Relaxed structures from a DFT study of Al at the Σ3 (112)[1-10] symmetric tilt grain boundary in fcc Cu

They can include metastable forms and reference structures, such as a clean host or a free molecule. Learned potentials proposed many of the starting structures, and made any amorphous part.

A periodic cell (AlCu231), relaxed in r2SCAN with the first 20 atoms held:
232
Lattice="5.0567 6.1932 0 -5.0567 6.1932 0 0 0 42.5377" pbc="T T T"
Cu 0 0.061 0.922
Cu -1.264 4.151 0.874
Cu 1.264 4.15 0.874
Cu -2.528 6.254 0.922
Cu 0 6.254 0.922
Cu 2.528 6.254 0.922
Cu -1.264 10.344 0.874
Cu 1.264 10.344 0.874
Cu -2.529 3.63 40.982
Cu 0 3.63 40.982
Cu 2.529 3.63 40.982
Cu 0 9.823 40.982
Cu -3.793 5.758 41.424
Cu -1.264 5.758 41.424
Cu 1.264 5.758 41.424
Cu 3.793 5.758 41.424
Cu -1.264 1.926 42.401
Cu 1.264 1.926 42.401
Cu -1.264 8.119 42.401
Cu 1.264 8.119 42.401
Cu 0.001 2.332 2.025
Cu -2.527 8.525 2.024
Cu 0.002 8.525 2.024
Cu 2.53 8.525 2.024
Cu -3.791 6.587 2.96
Cu -1.262 6.587 2.96
Cu 1.266 6.587 2.96
Cu 3.794 6.587 2.96
Cu -2.525 4.502 3.232
Cu 0.003 4.503 3.232
Cu 2.531 4.502 3.232
Cu 0.003 10.695 3.233
Cu -1.262 2.546 4.209
Cu 1.267 2.546 4.209
Cu -1.262 8.739 4.209
Cu 1.267 8.739 4.209
Cu 0.002 0.501 5.032
Cu -2.526 6.694 5.032
Cu 0.002 6.694 5.032
Cu 2.53 6.695 5.032
Cu -1.263 4.63 5.552
Cu 1.265 4.63 5.552
Cu -1.263 10.824 5.552
Cu 1.266 10.824 5.552
Cu 0.001 2.599 6.396
Cu -2.527 8.793 6.396
Cu 0.001 8.793 6.396
Cu 2.529 8.792 6.396
Cu -3.793 6.725 7.158
Cu -1.264 6.724 7.158
Cu 1.264 6.724 7.158
Cu 3.792 6.724 7.158
Cu -2.531 4.665 7.799
Cu -0.002 4.665 7.799
Cu 2.526 4.665 7.799
Cu -0.002 10.858 7.799
Cu -1.266 2.614 8.582
Cu 1.262 2.614 8.582
Cu -1.266 8.807 8.582
Cu 1.262 8.807 8.582
Cu -0.003 0.549 9.32
Cu -2.531 6.742 9.32
Cu -0.003 6.742 9.32
Cu 2.526 6.742 9.32
Cu -3.797 4.683 10.011
Cu -1.269 4.683 10.011
Cu 1.26 4.683 10.011
Cu 3.788 4.683 10.011
Cu -0.004 2.626 10.77
Cu -2.532 8.819 10.77
Cu -0.004 8.819 10.77
Cu 2.524 8.819 10.77
Cu -3.798 6.758 11.498
Cu -1.269 6.758 11.498
Cu 1.259 6.758 11.499
Cu 3.788 6.758 11.499
Cu -2.535 4.696 12.205
Cu -0.007 4.697 12.205
Cu 2.522 4.697 12.205
Cu -0.006 10.89 12.205
Cu -1.271 2.638 12.965
Cu 1.258 2.638 12.964
Cu -1.271 8.831 12.964
Cu 1.258 8.831 12.965
Cu -0.007 0.579 13.681
Cu -2.536 6.771 13.68
Cu -0.008 6.771 13.681
Cu 2.521 6.772 13.681
Cu -3.8 4.709 14.392
Cu -1.273 4.709 14.392
Cu 1.256 4.709 14.39
Cu 3.785 4.709 14.39
Cu -0.008 2.65 15.169
Cu -2.537 8.843 15.168
Cu -0.009 8.843 15.169
Cu 2.52 8.843 15.171
Cu -3.801 6.788 15.86
Cu -1.275 6.789 15.86
Cu 1.254 6.789 15.859
Cu 3.784 6.788 15.859
Cu -2.539 4.721 16.568
Cu -0.01 4.721 16.565
Cu 2.518 4.721 16.563
Cu -0.01 10.914 16.564
Cu -1.275 2.666 17.397
Cu 1.254 2.667 17.394
Cu -1.276 8.86 17.394
Cu 1.252 8.859 17.396
Cu -0.009 0.618 18.022
Cu -2.541 6.813 18.028
Cu -0.015 6.811 18.021
Cu 2.516 6.81 18.021
Cu -3.805 4.738 18.727
Cu -1.274 4.738 18.727
Cu 1.252 4.735 18.723
Cu 3.781 4.735 18.724
Cu -0.01 2.717 19.691
Cu -2.54 8.91 19.695
Cu -0.014 8.911 19.691
Cu 2.516 8.912 19.696
Cu 1.241 6.773 20.143
Cu 3.788 6.775 20.144
Cu -3.803 6.778 20.155
Cu -1.281 6.778 20.155
Cu -1.278 4.443 21.116
Cu 1.245 4.427 21.12
Cu -1.27 10.621 21.119
Cu 1.255 10.638 21.116
Cu -1.259 2.217 22.069
Cu 1.26 2.2 22.095
Cu -1.284 8.393 22.095
Cu 1.235 8.411 22.067
Cu -0.006 0.097 22.229
Cu -2.542 6.287 22.226
Cu -0.022 6.29 22.228
Al 2.515 6.302 22.236
Cu -2.541 3.997 23.277
Cu -0.014 3.995 23.287
Cu 2.515 3.991 23.297
Cu -0.011 10.188 23.288
Cu -3.801 5.905 24.27
Cu -1.281 5.905 24.269
Cu 1.243 5.902 24.289
Cu 3.788 5.901 24.29
Cu 2.517 8 24.438
Cu -0.007 1.807 24.452
Cu -2.54 7.996 24.462
Cu -0.015 7.999 24.452
Cu -1.278 3.731 25.471
Cu 1.251 3.727 25.485
Cu -1.274 9.919 25.485
Cu 1.254 9.924 25.472
Cu -2.539 5.76 26.333
Cu -0.019 5.757 26.339
Cu 2.517 5.754 26.342
Cu -0.003 11.95 26.339
Cu -1.273 1.636 26.791
Cu 1.256 1.635 26.806
Cu -1.274 7.828 26.807
Cu 1.255 7.829 26.792
Cu -2.538 3.659 27.666
Cu -0.012 3.659 27.67
Cu 2.519 3.659 27.676
Cu -0.008 9.852 27.67
Cu -3.798 5.733 28.45
Cu -1.275 5.733 28.45
Cu 1.253 5.733 28.447
Cu 3.786 5.733 28.447
Cu -0.007 1.603 29.065
Cu -2.535 7.796 29.07
Cu -0.006 7.796 29.065
Cu 2.522 7.796 29.061
Cu -1.272 3.656 29.858
Cu 1.256 3.656 29.86
Cu -1.27 9.849 29.86
Cu 1.258 9.848 29.858
Cu -2.535 5.727 30.606
Cu -0.007 5.727 30.603
Cu 2.522 5.728 30.601
Cu -0.006 11.92 30.603
Cu -1.27 1.597 31.284
Cu 1.258 1.597 31.286
Cu -1.269 7.79 31.287
Cu 1.26 7.79 31.285
Cu -2.533 3.658 32.048
Cu -0.006 3.658 32.048
Cu 2.524 3.659 32.048
Cu -0.004 9.852 32.049
Cu -3.797 5.725 32.78
Cu -1.268 5.725 32.78
Cu 1.26 5.725 32.779
Cu 3.788 5.725 32.779
Cu -0.004 1.597 33.484
Cu -2.532 7.79 33.484
Cu -0.003 7.791 33.485
Cu 2.525 7.79 33.484
Cu -1.267 3.66 34.243
Cu 1.261 3.66 34.243
Cu -1.267 9.854 34.243
Cu 1.262 9.854 34.243
Cu -2.531 5.725 34.962
Cu -0.002 5.725 34.962
Cu 2.526 5.725 34.961
Cu -0.003 11.918 34.962
Cu -1.266 1.599 35.673
Cu 1.263 1.599 35.673
Cu -1.266 7.793 35.673
Cu 1.263 7.792 35.673
Cu -2.529 3.662 36.45
Cu -0.002 3.662 36.449
Cu 2.527 3.663 36.449
Cu -0.001 9.856 36.449
Cu -3.793 5.722 37.141
Cu -1.265 5.722 37.141
Cu 1.263 5.722 37.141
Cu 3.792 5.722 37.141
Cu 0 1.601 37.849
Cu -2.529 7.795 37.85
Cu 0 7.795 37.849
Cu 2.529 7.795 37.849
Cu -1.264 3.663 38.676
Cu 1.264 3.663 38.676
Cu -1.264 9.857 38.676
Cu 1.265 9.857 38.676
Cu -2.528 5.716 39.305
Cu 0.001 5.716 39.305
Cu 2.529 5.716 39.305
Cu 0.001 11.909 39.305
Cu -1.262 1.604 40.011
Cu 1.266 1.605 40.012
Cu -1.262 7.798 40.012
Cu 1.266 7.798 40.012

A slab (AlCu231), relaxed in r2SCAN with the first 20 atoms held:
232
Lattice="5.0567 6.1932 0 -5.0567 6.1932 0 0 0 54.39" pbc="T T F"
Cu -2.526 3.67 26.237
Cu 0.003 3.67 26.237
Cu 2.531 3.67 26.237
Cu 0.003 9.863 26.237
Cu -3.79 5.796 26.675
Cu -1.262 5.796 26.675
Cu 1.267 5.796 26.675
Cu 3.795 5.796 26.675
Cu -1.262 1.969 27.656
Cu 1.267 1.969 27.656
Cu -1.262 8.162 27.656
Cu 1.267 8.162 27.656
Cu 0.003 0.103 28.703
Cu -1.262 4.193 28.675
Cu 1.267 4.193 28.675
Cu -2.526 6.297 28.703
Cu 0.003 6.297 28.703
Cu 2.531 6.297 28.703
Cu -1.262 10.386 28.675
Cu 1.267 10.386 28.675
Cu -1.276 3.77 6.471
Cu 1.252 3.77 6.471
Cu -1.276 9.964 6.471
Cu 1.252 9.964 6.471
Cu -2.541 5.797 7.099
Cu -0.012 5.797 7.099
Cu 2.516 5.797 7.099
Cu -0.012 11.991 7.099
Cu -1.277 1.647 7.754
Cu 1.251 1.647 7.754
Cu -1.277 7.841 7.754
Cu 1.251 7.841 7.754
Cu -2.541 3.699 8.554
Cu -0.013 3.699 8.554
Cu 2.516 3.699 8.554
Cu -0.013 9.892 8.554
Cu -3.805 5.799 9.266
Cu -1.277 5.799 9.266
Cu 1.252 5.799 9.266
Cu 3.78 5.799 9.266
Cu -0.012 1.663 9.985
Cu -2.54 7.856 9.985
Cu -0.012 7.856 9.985
Cu 2.517 7.856 9.985
Cu -1.275 3.732 10.724
Cu 1.254 3.732 10.724
Cu -1.275 9.925 10.724
Cu 1.254 9.925 10.724
Cu -2.538 5.796 11.453
Cu -0.009 5.796 11.453
Cu 2.519 5.796 11.453
Cu -0.009 11.989 11.453
Cu -1.273 1.666 12.178
Cu 1.255 1.666 12.178
Cu -1.273 7.859 12.178
Cu 1.255 7.859 12.178
Cu -2.537 3.729 12.913
Cu -0.009 3.729 12.913
Cu 2.52 3.73 12.913
Cu -0.009 9.923 12.913
Cu -3.801 5.794 13.644
Cu -1.272 5.794 13.644
Cu 1.256 5.794 13.644
Cu 3.784 5.794 13.644
Cu -0.007 1.664 14.371
Cu -2.535 7.857 14.371
Cu -0.007 7.857 14.371
Cu 2.521 7.857 14.371
Cu -1.27 3.727 15.102
Cu 1.258 3.727 15.102
Cu -1.27 9.92 15.102
Cu 1.258 9.92 15.102
Cu -2.534 5.79 15.833
Cu -0.005 5.79 15.833
Cu 2.523 5.79 15.833
Cu -0.005 11.983 15.833
Cu -1.269 1.661 16.56
Cu 1.259 1.661 16.56
Cu -1.269 7.854 16.56
Cu 1.259 7.854 16.56
Cu -2.533 3.724 17.296
Cu -0.005 3.724 17.296
Cu 2.524 3.724 17.296
Cu -0.005 9.917 17.296
Cu -3.796 5.785 18.023
Cu -1.268 5.785 18.023
Cu 1.261 5.785 18.023
Cu 3.789 5.785 18.023
Cu -0.002 1.657 18.746
Cu -2.531 7.851 18.746
Cu -0.002 7.851 18.746
Cu 2.526 7.851 18.745
Cu -1.266 3.72 19.495
Cu 1.263 3.72 19.495
Cu -1.266 9.914 19.495
Cu 1.262 9.914 19.495
Cu -2.53 5.782 20.21
Cu -0.001 5.782 20.21
Cu 2.527 5.782 20.21
Cu -0.001 11.975 20.21
Cu -1.265 1.654 20.928
Cu 1.264 1.654 20.928
Cu -1.265 7.848 20.928
Cu 1.264 7.848 20.928
Cu -2.528 3.716 21.702
Cu 0 3.716 21.702
Cu 2.528 3.716 21.702
Cu 0 9.909 21.702
Cu -3.792 5.773 22.392
Cu -1.263 5.773 22.392
Cu 1.265 5.773 22.392
Cu 3.793 5.773 22.392
Cu 0.002 1.651 23.104
Cu -2.526 7.844 23.104
Cu 0.002 7.844 23.104
Cu 2.53 7.845 23.104
Cu -1.262 3.711 23.931
Cu 1.266 3.711 23.931
Cu -1.262 9.904 23.931
Cu 1.266 9.904 23.931
Cu -2.526 5.762 24.555
Cu 0.003 5.762 24.555
Cu 2.531 5.762 24.555
Cu 0.003 11.956 24.555
Cu -1.26 1.648 25.266
Cu 1.268 1.648 25.266
Cu -1.26 7.841 25.266
Cu 1.268 7.841 25.266
Cu 0.004 2.363 29.82
Cu -2.524 8.556 29.82
Cu 0.004 8.556 29.82
Cu 2.533 8.556 29.82
Cu -3.788 6.603 30.742
Cu -1.26 6.603 30.742
Cu 1.269 6.603 30.742
Cu 3.797 6.603 30.741
Cu -2.523 4.519 31.046
Cu 0.005 4.519 31.045
Cu 2.534 4.519 31.044
Cu 0.005 10.712 31.045
Cu -1.259 2.548 32.006
Cu 1.269 2.548 32.007
Cu -1.259 8.741 32.007
Cu 1.269 8.741 32.007
Cu 0.004 0.491 32.819
Cu -2.524 6.684 32.82
Cu 0.005 6.684 32.819
Cu 2.533 6.684 32.82
Cu -1.26 4.62 33.362
Cu 1.268 4.62 33.362
Cu -1.261 10.814 33.362
Cu 1.267 10.814 33.362
Cu 0.004 2.582 34.196
Cu -2.525 8.775 34.196
Cu 0.003 8.775 34.195
Cu 2.532 8.775 34.194
Cu -3.79 6.703 34.951
Cu -1.262 6.703 34.951
Cu 1.266 6.703 34.951
Cu 3.795 6.703 34.951
Cu -2.527 4.642 35.606
Cu 0.001 4.642 35.605
Cu 2.53 4.642 35.605
Cu 0.001 10.835 35.605
Cu -1.264 2.587 36.38
Cu 1.265 2.587 36.381
Cu -1.263 8.779 36.381
Cu 1.265 8.78 36.38
Cu -0.001 0.519 37.118
Cu -2.529 6.712 37.118
Cu 0 6.712 37.119
Cu 2.528 6.711 37.117
Cu -3.795 4.651 37.819
Cu -1.266 4.651 37.819
Cu 1.263 4.651 37.819
Cu 3.79 4.651 37.818
Cu -0.002 2.589 38.566
Cu -2.53 8.783 38.566
Cu -0.001 8.783 38.566
Cu 2.527 8.783 38.567
Cu -3.794 6.717 39.299
Cu -1.266 6.717 39.3
Cu 1.263 6.717 39.3
Cu 3.79 6.717 39.3
Cu -2.531 4.655 40.018
Cu -0.002 4.655 40.019
Cu 2.526 4.654 40.021
Cu -0.004 10.848 40.019
Cu -1.269 2.595 40.752
Cu 1.259 2.594 40.751
Cu -1.267 8.787 40.752
Cu 1.261 8.788 40.752
Cu -0.007 0.529 41.483
Cu -2.534 6.724 41.485
Cu -0.003 6.722 41.483
Cu 2.523 6.721 41.485
Cu -3.799 4.66 42.213
Cu -1.269 4.66 42.212
Cu 1.259 4.659 42.218
Cu 3.786 4.659 42.219
Cu -0.007 2.598 42.941
Cu -2.534 8.793 42.94
Cu -0.005 8.791 42.942
Cu 2.522 8.788 42.942
Cu -3.802 6.725 43.669
Cu -1.268 6.725 43.669
Cu 1.258 6.726 43.673
Cu 3.786 6.726 43.673
Cu -2.536 4.652 44.4
Cu -0.007 4.655 44.411
Cu 2.522 4.661 44.417
Cu -0.007 10.848 44.411
Cu -1.27 2.602 45.131
Cu 1.26 2.6 45.131
Cu -1.277 8.794 45.132
Cu 1.254 8.795 45.132
Cu -0.011 0.501 45.841
Cu -2.538 6.693 45.831
Cu -0.008 6.695 45.842
Cu 2.519 6.702 45.845
Cu -1.282 4.644 46.634
Cu 1.26 10.838 46.634
Cu 1.245 4.653 46.661
Cu 3.79 4.653 46.661
Cu -0.018 2.605 47.315
Cu -0.002 8.8 47.316
Cu 2.518 8.797 47.302
Al -2.539 8.84 47.434
Cu -3.804 6.762 47.933
Cu -1.273 6.762 47.934
Cu 1.257 6.773 47.933
Cu 3.779 6.772 47.933

A slab (AlCu231), relaxed in r2SCAN with the first 20 atoms held:
232
Lattice="5.0567 6.1932 0 -5.0567 6.1932 0 0 0 54.39" pbc="T T F"
Cu -2.526 3.67 26.237
Cu 0.003 3.67 26.237
Cu 2.531 3.67 26.237
Cu 0.003 9.863 26.237
Cu -3.79 5.796 26.675
Cu -1.262 5.796 26.675
Cu 1.267 5.796 26.675
Cu 3.795 5.796 26.675
Cu -1.262 1.969 27.656
Cu 1.267 1.969 27.656
Cu -1.262 8.162 27.656
Cu 1.267 8.162 27.656
Cu 0.003 0.103 28.703
Cu -1.262 4.193 28.675
Cu 1.267 4.193 28.675
Cu -2.526 6.297 28.703
Cu 0.003 6.297 28.703
Cu 2.531 6.297 28.703
Cu -1.262 10.386 28.675
Cu 1.267 10.386 28.675
Cu -1.278 10.02 6.434
Cu -1.279 3.744 6.462
Cu 1.262 3.751 6.457
Cu 1.239 9.947 6.457
Cu -2.551 5.768 7.087
Cu -0.006 5.767 7.085
Cu 2.51 5.808 7.093
Cu -0.01 12.001 7.093
Al -1.279 7.84 7.636
Cu 1.24 1.639 7.75
Cu 1.26 7.834 7.747
Cu -1.278 1.643 7.754
Cu 2.512 3.708 8.544
Cu -0.011 9.901 8.544
Cu -2.54 3.692 8.552
Cu -0.015 3.691 8.552
Cu -3.804 5.795 9.27
Cu -1.277 5.788 9.273
Cu 1.252 5.797 9.269
Cu 3.781 5.802 9.262
Cu -0.011 1.661 9.988
Cu -2.536 7.856 9.979
Cu -0.015 7.858 9.979
Cu 2.517 7.855 9.987
Cu -1.275 3.731 10.729
Cu 1.251 3.731 10.723
Cu -1.275 9.929 10.716
Cu 1.255 9.924 10.722
Cu -2.54 5.798 11.457
Cu -0.009 5.799 11.457
Cu 2.519 5.797 11.454
Cu -0.011 11.99 11.454
Cu -1.274 1.667 12.181
Cu 1.254 1.668 12.18
Cu -1.274 7.861 12.179
Cu 1.255 7.862 12.179
Cu -2.538 3.732 12.915
Cu -0.01 3.732 12.915
Cu 2.52 3.73 12.909
Cu -0.01 9.923 12.909
Cu -3.802 5.794 13.646
Cu -1.273 5.795 13.647
Cu 1.257 5.794 13.645
Cu 3.784 5.795 13.646
Cu -0.007 1.664 14.371
Cu -2.536 7.857 14.37
Cu -0.006 7.857 14.37
Cu 2.521 7.857 14.371
Cu -1.27 3.726 15.104
Cu 1.259 3.726 15.101
Cu -1.27 9.92 15.099
Cu 1.257 9.92 15.101
Cu -2.535 5.789 15.834
Cu -0.005 5.79 15.833
Cu 2.523 5.79 15.834
Cu -0.007 11.983 15.834
Cu -1.27 1.66 16.561
Cu 1.258 1.66 16.56
Cu -1.27 7.854 16.559
Cu 1.259 7.854 16.561
Cu -2.535 3.723 17.296
Cu -0.005 3.723 17.295
Cu 2.524 3.723 17.294
Cu -0.006 9.916 17.295
Cu -3.797 5.785 18.024
Cu -1.268 5.785 18.022
Cu 1.26 5.785 18.024
Cu 3.789 5.785 18.024
Cu -0.003 1.657 18.746
Cu -2.531 7.851 18.746
Cu -0.003 7.85 18.746
Cu 2.526 7.85 18.746
Cu -1.266 3.72 19.494
Cu 1.262 3.72 19.494
Cu -1.267 9.914 19.494
Cu 1.262 9.914 19.494
Cu -2.53 5.781 20.21
Cu -0.002 5.781 20.21
Cu 2.527 5.781 20.21
Cu -0.002 11.974 20.21
Cu -1.265 1.654 20.929
Cu 1.263 1.654 20.928
Cu -1.265 7.848 20.928
Cu 1.263 7.847 20.928
Cu -2.529 3.716 21.702
Cu 0 3.716 21.702
Cu 2.528 3.716 21.702
Cu 0 9.909 21.702
Cu -3.792 5.773 22.392
Cu -1.264 5.773 22.392
Cu 1.265 5.773 22.392
Cu 3.793 5.773 22.392
Cu 0.001 1.651 23.104
Cu -2.527 7.845 23.104
Cu 0.001 7.844 23.104
Cu 2.53 7.844 23.104
Cu -1.262 3.711 23.93
Cu 1.266 3.711 23.93
Cu -1.262 9.904 23.931
Cu 1.266 9.904 23.93
Cu -2.526 5.763 24.556
Cu 0.003 5.762 24.556
Cu 2.531 5.762 24.555
Cu 0.002 11.956 24.555
Cu -1.261 1.648 25.266
Cu 1.268 1.648 25.266
Cu -1.261 7.841 25.266
Cu 1.268 7.841 25.266
Cu 0.004 2.363 29.82
Cu -2.525 8.556 29.82
Cu 0.004 8.556 29.82
Cu 2.532 8.556 29.82
Cu -3.789 6.604 30.742
Cu -1.26 6.604 30.742
Cu 1.268 6.604 30.742
Cu 3.797 6.604 30.742
Cu -2.523 4.52 31.044
Cu 0.005 4.52 31.043
Cu 2.533 4.52 31.044
Cu 0.005 10.713 31.044
Cu -1.259 2.549 32.007
Cu 1.269 2.549 32.007
Cu -1.26 8.742 32.007
Cu 1.269 8.742 32.007
Cu 0.004 0.492 32.82
Cu -2.525 6.686 32.82
Cu 0.004 6.686 32.82
Cu 2.532 6.686 32.82
Cu -1.262 4.622 33.361
Cu 1.267 4.622 33.361
Cu -1.262 10.816 33.361
Cu 1.267 10.816 33.361
Cu 0.002 2.584 34.195
Cu -2.526 8.778 34.195
Cu 0.002 8.778 34.195
Cu 2.531 8.778 34.195
Cu -3.791 6.706 34.952
Cu -1.263 6.706 34.951
Cu 1.266 6.706 34.951
Cu 3.794 6.706 34.951
Cu -2.528 4.645 35.605
Cu 0 4.645 35.605
Cu 2.529 4.645 35.605
Cu 0 10.838 35.605
Cu -1.264 2.59 36.381
Cu 1.264 2.59 36.382
Cu -1.264 8.783 36.382
Cu 1.264 8.783 36.381
Cu -0.002 0.521 37.118
Cu -2.53 6.715 37.118
Cu -0.002 6.715 37.118
Cu 2.527 6.715 37.118
Cu -3.795 4.654 37.818
Cu -1.267 4.654 37.818
Cu 1.261 4.654 37.818
Cu 3.79 4.654 37.818
Cu -0.003 2.593 38.568
Cu -2.531 8.786 38.568
Cu -0.003 8.786 38.568
Cu 2.526 8.786 38.568
Cu -3.796 6.721 39.3
Cu -1.268 6.721 39.3
Cu 1.261 6.721 39.3
Cu 3.789 6.721 39.3
Cu -2.533 4.659 40.018
Cu -0.005 4.659 40.018
Cu 2.523 4.659 40.018
Cu -0.005 10.852 40.018
Cu -1.27 2.597 40.754
Cu 1.258 2.598 40.754
Cu -1.27 8.791 40.754
Cu 1.258 8.791 40.754
Cu -0.007 0.532 41.485
Cu -2.535 6.725 41.485
Cu -0.007 6.725 41.485
Cu 2.522 6.725 41.485
Cu -3.799 4.662 42.215
Cu -1.271 4.662 42.215
Cu 1.257 4.663 42.215
Cu 3.786 4.662 42.215
Cu -0.007 2.6 42.943
Cu -2.536 8.793 42.943
Cu -0.007 8.793 42.943
Cu 2.521 8.793 42.943
Cu -3.801 6.729 43.673
Cu -1.273 6.729 43.673
Cu 1.256 6.729 43.673
Cu 3.784 6.729 43.673
Cu -2.538 4.66 44.411
Cu -0.01 4.66 44.411
Cu 2.519 4.66 44.411
Cu -0.01 10.853 44.411
Cu -1.275 2.604 45.129
Cu 1.254 2.604 45.129
Cu -1.275 8.797 45.129
Cu 1.254 8.797 45.129
Cu -0.011 0.503 45.843
Cu -2.539 6.697 45.843
Cu -0.011 6.697 45.843
Cu 2.518 6.697 45.843
Cu -1.275 4.645 46.642
Cu 1.253 4.646 46.642
Cu 3.782 4.645 46.642
Cu 1.253 10.839 46.642
Cu -0.01 2.602 47.297
Cu -2.539 8.795 47.297
Cu -0.01 8.795 47.297
Cu 2.518 8.795 47.297
Cu -3.803 6.769 47.926
Cu -1.274 6.769 47.926
Cu 1.254 6.769 47.926
Cu 3.783 6.769 47.926
